Relaxed surfaces of InRuO4 (P21/c)

Miller indices refer to the conventional cell with roughly a = 5.8 Å, b = 4.8 Å, c = 5.6 Å, beta = 109.8°. A slab's termination, or an adsorbate's site, needn't be the most stable one. Unless it was free, the lattice is the bulk crystal's, which may come from another functional.

A (021) slab (20 In, 80 O and 20 Ru atoms), relaxed in r2SCAN+rVV10 with the first 46 atoms held:
120
Lattice="11.3091 0 0 3.865 11.4502 0 0 0 25.0841" pbc="T T F"
O 2.938 2.944 10.667
O 8.593 2.944 10.667
Ru 2.827 4.884 10.886
Ru 8.482 4.884 10.886
In 7.587 10.609 10.886
In 13.242 10.609 10.886
O 2.716 6.823 11.106
O 8.371 6.823 11.106
O 1.972 0.42 11.413
O 7.627 0.42 11.413
O 5.417 7.333 11.517
O 11.071 7.333 11.517
O 4.45 4.625 11.859
O 10.105 4.625 11.859
In 4.688 2.51 11.963
In 10.343 2.51 11.963
Ru 3.794 8.235 11.963
Ru 9.448 8.235 11.963
O 4.926 0.394 12.067
O 10.581 0.394 12.067
O 7.825 9.137 12.409
O 13.48 9.137 12.409
O 1.75 4.599 12.513
O 7.405 4.599 12.513
O 4.871 9.646 12.82
O 10.525 9.646 12.82
Ru 0.895 0.135 13.04
Ru 6.549 0.135 13.04
In 5.655 5.861 13.04
In 11.309 5.861 13.04
O 0.784 2.075 13.26
O 6.438 2.075 13.26
O 3.905 7.122 13.567
O 9.559 7.122 13.567
O 3.484 2.584 13.671
O 9.139 2.584 13.671
O 6.383 11.327 14.012
O 12.038 11.327 14.012
Ru 1.861 3.486 14.117
Ru 7.516 3.486 14.117
In 6.621 9.211 14.117
In 12.275 9.211 14.117
O 6.859 7.096 14.221
O 12.513 7.096 14.221
O 5.892 4.388 14.562
O 11.547 4.388 14.562
O 4.136 5.839 6.335
O 9.79 5.839 6.335
O 4.828 2.721 7.236
O 10.482 2.721 7.237
O 3.739 10.115 7.384
O 9.394 10.116 7.384
In 4.969 0.814 7.785
In 10.623 0.813 7.785
Ru 3.709 6.423 7.846
Ru 9.363 6.423 7.846
O 7.784 7.193 7.953
O 13.439 7.193 7.954
O 1.874 2.501 8.245
O 7.529 2.501 8.245
O 4.883 7.691 8.493
O 10.537 7.691 8.493
In 5.759 3.777 8.681
In 11.413 3.777 8.681
Ru 4.672 9.663 8.864
Ru 10.326 9.663 8.864
O 0.886 0.123 9.012
O 6.54 0.123 9.013
O 3.968 5.143 9.167
O 9.622 5.143 9.167
O 3.585 0.587 9.325
O 9.239 0.587 9.325
O 6.442 9.399 9.487
O 12.096 9.399 9.487
O 6.884 5.181 9.729
O 12.539 5.181 9.729
Ru 1.948 1.562 9.79
Ru 7.603 1.562 9.79
In 6.65 7.293 9.836
In 12.304 7.293 9.836
O 5.914 2.43 10.277
O 11.568 2.43 10.277
O 3.582 9.32 10.258
O 9.236 9.32 10.258
O 9.394 11.372 14.704
O 15.048 11.372 14.704
O 2.823 4.896 15.039
O 8.478 4.896 15.039
In 3.785 1.043 15.182
In 9.439 1.043 15.182
Ru 2.731 6.878 15.309
Ru 8.386 6.878 15.309
O 8.409 8.771 15.416
O 14.064 8.771 15.416
O 2.062 2.38 15.785
O 7.716 2.379 15.785
O 5.48 9.319 15.771
O 11.135 9.319 15.771
In 4.539 4.353 16.068
In 10.193 4.353 16.068
O 4.35 6.37 16.408
O 10.005 6.37 16.407
Ru 3.787 10.164 16.397
Ru 9.441 10.164 16.397
O 4.888 2.409 16.591
O 10.543 2.409 16.59
O 7.883 11.062 16.766
O 13.537 11.062 16.766
O 7.36 6.692 16.886
O 13.014 6.692 16.886
In 5.662 7.809 17.115
In 11.316 7.809 17.115
O 0.948 0.114 17.348
O 6.602 0.114 17.348
Ru 0.983 1.897 17.257
Ru 6.637 1.897 17.257
O 4.067 9.028 17.839
O 9.721 9.028 17.839
O 1.316 2.785 18.632
O 6.971 2.786 18.632

A (11-2) slab (20 In, 80 O and 20 Ru atoms), relaxed in r2SCAN+rVV10 with the first 42 atoms held:
120
Lattice="10.7288 0 0 -0.8449 10.9398 0 0 0 26.2382" pbc="T T F"
Ru 3.738 0.638 11.309
In 6.209 3.373 11.309
Ru 8.68 6.108 11.309
In 0.422 8.843 11.309
O 8.191 4.257 11.78
O 2.405 9.727 11.78
O 2.01 1.195 11.9
O 6.952 6.665 11.9
O 2.827 4.57 11.962
O 7.769 10.04 11.962
O 7.374 1.893 12.306
O 1.587 7.363 12.306
Ru 9.103 2.683 12.497
In 0.845 5.418 12.497
Ru 3.316 8.153 12.497
In 5.787 10.887 12.497
O 0.102 3.472 12.687
O 5.044 8.942 12.687
O 4.65 0.795 13.031
O 9.592 6.265 13.031
O 5.467 4.171 13.093
O -0.32 9.64 13.093
O 10.014 1.108 13.213
O 4.227 6.578 13.213
In 1.267 1.992 13.685
Ru 3.738 4.727 13.685
In 6.209 7.462 13.685
Ru 8.68 10.197 13.685
O 3.249 2.876 14.156
O 8.191 8.346 14.156
O 8.614 3.19 14.338
O 2.01 5.284 14.276
O 2.827 8.66 14.338
O 6.952 10.754 14.276
O 2.432 0.512 14.682
O 7.374 5.982 14.682
Ru 4.161 1.302 14.873
In 6.632 4.037 14.873
Ru 9.103 6.772 14.873
In 0.845 9.507 14.873
O 5.889 2.092 15.063
O 0.102 7.562 15.063
O 7.212 5.007 6.682
O 1.423 10.476 6.683
O 7.618 1.863 7.308
O 1.832 7.333 7.308
O 5.021 0.597 7.72
O 9.964 6.067 7.72
In 5.702 2.599 7.933
In -0.085 8.069 7.933
Ru 8.258 5.244 7.96
Ru 2.47 10.714 7.96
O 10.343 1.404 8.309
O 3.913 3.507 8.288
O 4.557 6.875 8.309
O 8.854 8.976 8.287
O 9.351 3.79 8.363
O 3.563 9.26 8.363
Ru 8.684 1.941 8.836
Ru 2.897 7.411 8.836
In 0.478 4.744 8.901
In 5.419 10.214 8.901
O 8.152 0.123 9.345
O 2.366 5.593 9.345
O 6.997 2.858 9.503
O 1.21 8.327 9.503
O 2.788 0.464 9.569
O 7.73 5.934 9.569
O 1.626 3.219 9.728
O 6.567 8.689 9.729
Ru 3.389 4.03 10.033
Ru 8.33 9.499 10.032
In 0.738 1.396 10.176
In 5.68 6.866 10.176
O 5.048 4.887 10.323
O -0.739 10.357 10.323
O 5.461 0.092 10.665
O 9.561 2.176 10.662
O -0.326 5.562 10.665
O 3.775 7.646 10.662
O 4.247 2.472 10.82
O 9.189 7.942 10.82
O 0.566 2.753 15.505
O 4.69 4.886 15.456
O 5.508 8.223 15.505
O 9.632 10.356 15.456
O 10.005 5.244 15.637
O 4.218 10.714 15.637
In 7.056 0.688 16.138
Ru 9.567 3.345 16.104
In 1.269 6.158 16.138
Ru 3.78 8.815 16.104
O 9.031 1.505 16.543
O 3.244 6.975 16.543
O 7.75 3.827 16.649
O 1.963 9.296 16.649
O 3.537 1.864 16.694
O 8.479 7.334 16.694
O 2.396 4.71 17.179
Ru 4.207 5.396 17.163
O 7.338 10.18 17.179
Ru 9.149 10.866 17.163
In 1.578 2.807 17.41
In 6.52 8.277 17.411
O 10.332 3.586 17.74
O 4.545 9.056 17.74
O 0.856 0.86 17.802
O 5.798 6.33 17.803
O 6.104 1.535 17.998
O 0.317 7.005 17.998
O 5.055 3.9 18.124
O 9.997 9.37 18.123
In 7.013 4.696 18.314
In 1.226 10.166 18.314
Ru 4.373 1.778 18.371
Ru 9.315 7.248 18.371
O 3.832 0.172 18.982
O 8.774 5.642 18.982
O 3.005 2.716 19.067
O 7.947 8.186 19.067

A (210) slab (20 In, 80 O and 20 Ru atoms), relaxed in r2SCAN+rVV10 with the first 44 atoms held:
120
Lattice="5.5605 0 0 1.6302 21.6873 0 0 0 26.0239" pbc="T T F"
O 2.646 6.125 11.533
O 6.242 16.969 11.533
O 1.08 0.617 11.835
O 4.676 11.461 11.835
Ru 2.613 1.826 11.944
O 1.365 3.351 11.876
O 5.427 5.42 11.928
In 4.41 7.248 11.944
Ru 6.208 12.67 11.944
O 4.96 14.195 11.876
O 3.461 16.264 11.928
In 2.445 18.091 11.944
O 3.86 0.301 12.012
O 3.394 9.075 11.96
O 1.895 11.145 12.012
O 6.99 19.919 11.96
O 4.145 3.035 12.053
O 2.18 13.879 12.053
O 6.175 8.371 12.355
O 4.209 19.214 12.355
In 1.63 5.185 13.101
Ru 3.428 10.607 13.101
In 5.226 16.029 13.101
Ru 7.023 21.45 13.101
O 2.646 1.999 13.846
O 6.242 12.843 13.846
O 4.676 7.335 14.148
O 2.71 18.179 14.148
O 5.427 1.295 14.241
O 4.96 10.069 14.189
O 3.461 12.139 14.241
O 2.995 20.913 14.189
In 4.41 3.122 14.257
O 3.394 4.95 14.273
O 1.895 7.019 14.325
Ru 0.648 8.544 14.257
In 2.445 13.966 14.257
O 1.429 15.793 14.273
O 5.491 17.863 14.325
Ru 4.243 19.388 14.257
O 2.18 9.753 14.366
O 5.775 20.597 14.366
O 0.614 4.245 14.668
O 4.209 15.089 14.668
O 4.232 0.782 7.137
O 2.041 3.044 7.121
O 1.11 8.857 7.107
O 2.267 11.626 7.137
O 5.637 13.887 7.121
O 4.705 19.701 7.107
O 5.441 6.423 7.342
O 4.009 8.907 7.303
O 3.476 17.267 7.343
O 2.044 19.751 7.303
In 1.069 4.754 7.439
Ru 2.517 9.896 7.436
In 4.664 15.598 7.439
Ru 6.112 20.739 7.436
O 2.748 5.973 7.764
O 6.343 16.817 7.764
In 3.519 2.548 8.425
Ru 5.413 7.977 8.38
In 1.554 13.392 8.425
Ru 3.448 18.821 8.38
O 2.741 10.197 9.279
O 6.336 21.04 9.279
O 5.355 2.381 9.489
O 1.361 7.513 9.535
O 5.518 9.643 9.472
O 3.39 13.225 9.489
O 4.957 18.357 9.536
O 3.553 20.487 9.472
O 3.918 4.446 9.627
O 1.126 4.775 9.572
Ru 2.675 6.02 9.588
O 1.953 15.289 9.627
O 4.722 15.619 9.572
Ru 6.271 16.864 9.588
In 0.783 0.535 9.742
O 4.163 7.244 9.722
In 4.378 11.378 9.742
O 2.198 18.088 9.722
O 2.573 1.626 10.022
O 6.168 12.47 10.022
Ru 5.395 3.912 10.767
In 1.585 9.312 10.789
Ru 3.43 14.756 10.767
In 5.18 20.155 10.789
Ru 3.488 6.486 15.448
Ru 1.523 17.33 15.448
In 1.554 1.015 15.502
In 5.149 11.858 15.502
O 0.759 8.772 16.171
O 4.354 19.616 16.171
O 4.719 3.209 16.408
O 4.977 5.98 16.443
In 2.492 9.988 16.397
O 2.754 14.052 16.408
O 3.012 16.823 16.443
In 6.088 20.832 16.397
O 1.863 2.873 16.638
Ru 0.725 4.563 16.619
O 2.195 5.587 16.615
O 3.353 8.037 16.596
O 5.458 13.717 16.638
Ru 4.32 15.407 16.619
O 5.79 16.431 16.615
O 6.948 18.88 16.596
O 3.3 0.858 16.715
O 1.335 11.702 16.715
O 4.255 10.692 17.115
O 2.29 21.536 17.115
Ru 3.455 2.55 17.585
Ru 1.49 13.394 17.585
In 4.969 8.729 17.707
In 3.004 19.573 17.707
O 0.365 4.321 18.281
O 3.96 15.164 18.281
O 3.392 2.551 19.234
O 1.426 13.396 19.234

A (102) slab (12 In, 48 O and 12 Ru atoms), relaxed in r2SCAN+rVV10:
72
Lattice="4.7295 0 0 0 14.2312 0 0 0 27.154" pbc="T T F"
O 0.682 8.073 7.112
O 1.569 2.346 7.236
O 3.218 4.921 7.428
In 4.69 3.594 7.51
O 0.898 14.11 7.982
Ru 2.135 1.117 8.514
Ru 4.661 8.442 8.553
O 3.395 9.671 8.804
O 3.733 2.332 8.982
O 1.352 11.178 9.231
O 0.833 4.212 9.347
In 2.593 5.372 9.339
In 0.096 12.798 9.425
O 4.001 6.956 9.531
O 3.079 13.93 9.518
O 1.096 8.608 10.008
O 1.424 1.593 10.148
Ru 2.353 10.147 10.389
Ru 0.012 2.927 10.553
O 3.683 11.52 10.912
O 3.416 4.254 10.968
O 1.678 6.02 11.272
O 0.817 13.212 11.353
In 2.506 0.18 11.54
In 0.043 7.378 11.501
O 3.238 8.843 11.577
O 3.98 1.654 11.732
O 1.338 10.536 12.021
O 1.02 3.449 12.131
Ru 0.014 11.892 12.51
Ru 2.375 4.794 12.553
O 3.756 6.126 13.004
O 3.454 13.27 13.073
O 1.622 0.779 13.429
O 0.838 7.883 13.406
In 2.415 9.279 13.48
In 0.051 2.147 13.675
O 3.202 3.543 13.749
O 3.987 10.647 13.726
O 1.09 12.387 14.082
O 1.392 5.299 14.15
Ru 0.01 6.631 14.602
Ru 2.379 13.765 14.645
O 3.385 7.977 15.024
O 3.702 0.89 15.134
O 1.615 9.772 15.423
O 0.873 2.583 15.578
In 0.141 11.245 15.614
In 2.407 4.048 15.654
O 3.182 12.446 15.801
O 4.043 5.405 15.883
O 1.051 7.171 16.186
O 1.318 14.138 16.243
Ru 2.377 8.499 16.602
Ru 4.718 1.279 16.766
O 3.789 9.833 17.007
O 3.46 2.818 17.147
O 1.636 4.47 17.624
O 0.714 11.727 17.636
In 2.461 12.859 17.73
In 0.228 6.053 17.816
O 3.197 7.214 17.808
O 3.717 0.248 17.924
O 1.368 9.094 18.172
O 1.03 1.755 18.351
Ru 2.296 2.984 18.601
Ru 4.5 10.308 18.641
O 3.263 11.547 19.173
In 2.325 7.831 19.645
O 0.853 6.505 19.726
O 3.934 9.08 19.919
O 3.046 3.353 20.042

A (120) slab (12 In, 48 O and 12 Ru atoms, net moment 2.4 μB), relaxed in r2SCAN+rVV10 with the first 26 atoms held:
72
Lattice="5.5605 0 0 1.6302 11.6111 0 0 0 27.2745" pbc="T T F"
O 1.08 5.266 11.426
O 6.175 9.867 11.529
O 3.86 5.118 11.757
In 3.595 2.916 11.871
In 4.41 8.721 11.871
O 3.33 0.714 11.985
O 2.646 7.575 12.212
O 0.55 0.566 12.316
O 5.427 7.246 12.95
O 5.359 3.428 12.952
Ru 5.393 5.337 12.951
Ru 6.208 11.143 12.951
O 4.676 10.108 13.585
O 2.579 3.099 13.689
O 1.895 9.96 13.916
In 0.815 1.953 14.03
In 1.63 7.758 14.03
O 1.365 5.556 14.145
O 4.612 0.807 14.372
O 4.145 5.408 14.476
O 1.831 0.478 15.109
Ru 2.613 4.374 15.11
O 3.394 8.27 15.111
Ru 3.428 10.179 15.11
O 1.08 3.339 15.745
O 6.175 7.941 15.849
O 4.298 0.233 7.295
O 3.614 2.725 7.327
O 4.026 6.777 7.425
In 3.806 4.659 7.781
O 2.52 9.794 7.76
In 4.247 10.69 7.925
O 0.636 2.366 8.019
Ru 4.691 1.562 8.437
O 5.443 9.052 8.489
O 5.636 5.275 8.566
Ru 5.281 7.184 8.697
O 2.958 0.62 9.294
O 2.606 4.976 9.407
O 0.224 0.337 9.644
In 1.636 9.688 9.618
In 0.845 3.802 9.785
O 1.397 7.454 9.783
O 4.486 2.83 9.929
O 4.168 7.304 10.176
O 3.438 10.178 10.701
Ru 1.768 0.505 10.786
Ru 2.565 6.289 10.796
O 1.766 2.424 10.943
O 3.818 3.196 16.126
In 4.473 6.76 16.109
In 3.553 1.027 16.186
O 4.948 10.457 16.336
O 2.689 5.667 16.54
O 2.234 10.192 16.67
O 5.282 1.479 17.266
Ru 5.397 3.438 17.265
Ru 6.18 9.276 17.271
O 5.437 5.398 17.374
O 4.644 8.227 17.921
In 0.763 0.013 18.216
O 2.523 1.071 18.186
In 1.661 5.827 18.341
O 1.75 7.995 18.29
O 1.414 3.675 18.527
O 6.311 10.456 18.714
O 4.298 3.377 18.865
Ru 3.349 8.305 19.22
Ru 2.736 2.603 19.344
O 3.123 6.543 19.702
O 3.201 9.539 20.342
O 2.467 2.176 20.929

A (021) slab (20 In, 80 O and 20 Ru atoms, net moment 0.6 μB), relaxed in r2SCAN+rVV10 with the first 44 atoms held:
120
Lattice="11.3091 0 0 3.865 11.4502 0 0 0 25.188" pbc="T T F"
O 4.871 7.693 10.77
O 10.525 7.693 10.77
In 5.655 3.907 10.99
In 11.309 3.907 10.99
Ru 4.76 9.632 10.99
Ru 10.414 9.632 10.99
O 0.784 0.121 11.21
O 6.438 0.121 11.21
O 3.905 5.169 11.517
O 9.559 5.169 11.517
O 3.484 0.631 11.621
O 9.139 0.631 11.621
O 6.383 9.373 11.963
O 12.038 9.373 11.963
Ru 1.861 1.533 12.067
Ru 7.516 1.533 12.067
In 6.621 7.258 12.067
In 12.275 7.258 12.067
O 6.859 5.143 12.171
O 12.513 5.143 12.171
O 5.892 2.435 12.513
O 11.547 2.435 12.513
O 3.683 9.347 12.617
O 9.337 9.347 12.617
O 2.938 2.944 12.924
O 8.593 2.944 12.924
Ru 2.827 4.884 13.144
Ru 8.482 4.884 13.144
In 7.587 10.609 13.144
In 13.242 10.609 13.144
O 2.716 6.823 13.363
O 8.371 6.823 13.363
O 1.972 0.42 13.671
O 7.627 0.42 13.671
O 5.417 7.333 13.775
O 11.071 7.333 13.775
O 4.45 4.625 14.116
O 10.105 4.625 14.116
In 4.688 2.51 14.221
In 10.343 2.51 14.221
Ru 3.794 8.235 14.221
Ru 9.448 8.235 14.221
O 4.926 0.394 14.325
O 10.581 0.394 14.325
O 6.021 10.622 6.441
O 11.724 10.557 6.445
O 9.501 2.962 7.325
O 12.412 7.466 7.331
O 6.75 7.471 7.356
O 1.83 3.418 7.476
O 6.881 3.446 7.869
In 6.726 5.563 7.907
In 12.547 5.557 7.872
Ru 11.286 11.16 7.948
O 5.795 0.381 8.033
Ru 5.626 11.193 7.965
O 0.207 0.555 8.083
O 3.786 7.247 8.357
O 9.493 7.303 8.361
O 8.561 0.946 8.635
O 2.955 0.999 8.599
Ru 8.531 3.072 8.666
In 7.686 8.527 8.79
In 13.339 8.54 8.769
Ru 2.738 2.964 8.967
O 8.473 4.908 8.997
O 2.783 4.881 9.14
O 5.901 9.9 9.266
O 11.534 9.866 9.261
O 11.15 5.326 9.407
O 5.472 5.404 9.524
O 4.488 2.708 9.613
O 14.478 9.944 9.826
In 4.742 0.609 9.936
In 10.349 0.621 9.95
O 10.066 2.667 9.879
Ru 3.839 6.325 9.917
Ru 9.541 6.324 9.876
O 8.801 9.922 9.872
O 1.666 2.623 10.372
O 7.401 2.605 10.404
O 7.838 7.15 10.368
O 13.468 7.21 10.381
O 7.798 9.126 14.621
O 13.477 9.198 14.696
O 1.796 4.642 14.798
O 7.385 4.72 14.787
O 4.89 9.581 15.045
O 10.385 9.636 15.161
Ru 0.968 0.073 15.331
In 11.393 5.79 15.277
In 5.583 5.863 15.32
Ru 6.447 0.131 15.421
O 0.732 2.03 15.572
O 6.437 2.086 15.558
O 3.49 2.585 15.84
O 9.647 7.103 15.901
O 3.946 7.174 15.931
O 9.092 2.522 16.001
In 6.528 9.036 16.194
In 12.09 9.023 16.163
Ru 7.442 3.571 16.255
O 6.431 11.059 16.439
In 9.699 0.695 16.544
Ru 1.807 3.41 16.483
O 11.894 11.034 16.647
O 6.831 7.082 16.718
O 12.46 7.109 16.73
O 11.568 4.335 16.846
O 5.906 4.362 16.827
O 3.903 11.146 16.946
O 5.455 0.028 17.013
In 3.722 1.109 17.217
O 8.514 4.772 17.34
O 2.869 4.842 17.424
Ru 2.898 6.619 17.421
Ru 8.588 6.585 17.376
O 2.124 2.304 17.946
O 8.93 7.418 18.778
O 3.228 7.463 18.822

A (11-2) slab (20 In, 80 O and 20 Ru atoms), relaxed in r2SCAN+rVV10 with the first 42 atoms held:
120
Lattice="10.7288 0 0 -0.8449 10.9398 0 0 0 26.3001" pbc="T T F"
Ru 8.68 2.019 11.309
In 0.422 4.753 11.309
Ru 2.893 7.488 11.309
In 5.364 10.223 11.309
O 8.191 0.168 11.78
O 2.405 5.637 11.78
O 6.952 2.575 11.9
O 1.165 8.045 11.9
O 2.827 0.481 11.962
O 7.769 5.951 11.962
O 1.587 3.274 12.306
O 6.529 8.743 12.306
In 0.845 1.328 12.497
Ru 3.316 4.063 12.497
In 5.787 6.798 12.497
Ru 8.258 9.533 12.497
O 5.044 4.853 12.687
O -0.743 10.323 12.687
O 9.592 2.176 13.031
O 3.805 7.645 13.031
O 5.467 0.081 13.093
O -0.32 5.551 13.093
O 4.227 2.489 13.213
O 9.169 7.959 13.213
Ru 3.738 0.638 13.685
In 6.209 3.373 13.685
Ru 8.68 6.108 13.685
In 0.422 8.843 13.685
O 8.191 4.257 14.156
O 2.405 9.727 14.156
O 2.01 1.195 14.276
O 2.827 4.57 14.338
O 6.952 6.665 14.276
O 7.769 10.04 14.338
O 7.374 1.893 14.682
O 1.587 7.363 14.682
Ru 9.103 2.683 14.873
In 0.845 5.418 14.873
Ru 3.316 8.153 14.873
In 5.787 10.887 14.873
O 0.102 3.472 15.063
O 5.044 8.942 15.063
O 1.736 6.805 6.467
O 6.771 0.198 7.138
O 1.82 3.327 7.28
O 9.908 1.94 7.73
O 4.361 7.666 7.813
Ru 2.629 6.845 7.862
Ru 8.131 1.039 7.956
In -0.134 3.897 7.97
In 4.624 9.827 8.189
O 4.532 2.835 8.284
O 8.843 4.87 8.303
O 3.583 5.286 8.294
O 9.557 8.229 8.308
O 2.689 10.302 8.306
O 8.439 10.516 8.271
Ru 2.872 3.374 8.811
In 0.416 0.695 8.874
In 5.414 6.128 8.967
Ru 7.979 8.768 9.03
O 7.354 6.96 9.301
O 2.301 1.575 9.351
O 7.781 1.88 9.545
O 1.191 4.266 9.495
O 1.995 7.335 9.528
O 6.17 9.381 9.458
O 6.559 4.581 9.749
O 0.598 10.148 9.862
O 5.167 0.654 10.084
In 5.661 2.705 10.146
Ru 8.323 5.387 10.054
In 0.028 8.187 10.108
Ru 2.412 10.901 10.066
O 9.981 6.278 10.333
O 10.391 1.466 10.687
O 3.786 3.558 10.659
O 4.618 6.937 10.702
O 8.793 9.004 10.67
O 9.186 3.853 10.848
O 3.407 9.32 10.804
O 9.553 6.288 15.349
O 4.684 0.797 15.454
O 5.511 4.156 15.504
O -0.28 9.648 15.496
O 10.025 1.174 15.717
O 4.231 6.649 15.705
In 1.316 2.064 16.042
In 6.259 7.497 16.006
Ru 3.775 4.727 16.109
Ru 8.732 10.222 16.116
O 3.236 2.892 16.532
O 8.157 8.351 16.591
O 8.509 3.291 16.702
O 1.933 5.133 16.658
O 2.727 8.77 16.697
O 6.887 10.634 16.665
O 2.343 0.664 17.227
Ru 4.19 1.309 17.154
O 7.302 6.115 17.21
In 6.52 4.157 17.405
In 0.75 9.669 17.394
O 4.555 4.938 17.743
O -0.03 7.716 17.68
O 5.812 2.206 17.776
Ru 8.897 7.024 17.762
O 9.477 10.39 17.762
O 9.855 5.422 18.063
O 4.146 10.759 18.091
In 6.975 0.546 18.349
In 1.143 6.061 18.251
Ru 9.271 3.195 18.412
Ru 3.494 8.66 18.425
O 0.228 3.315 18.74
O 5.154 8.642 18.841
O 8.768 1.52 18.886
O 2.9 6.982 18.852
O 7.882 4.036 19.157
O 2.091 9.502 19.153
O 8.452 7.538 19.256
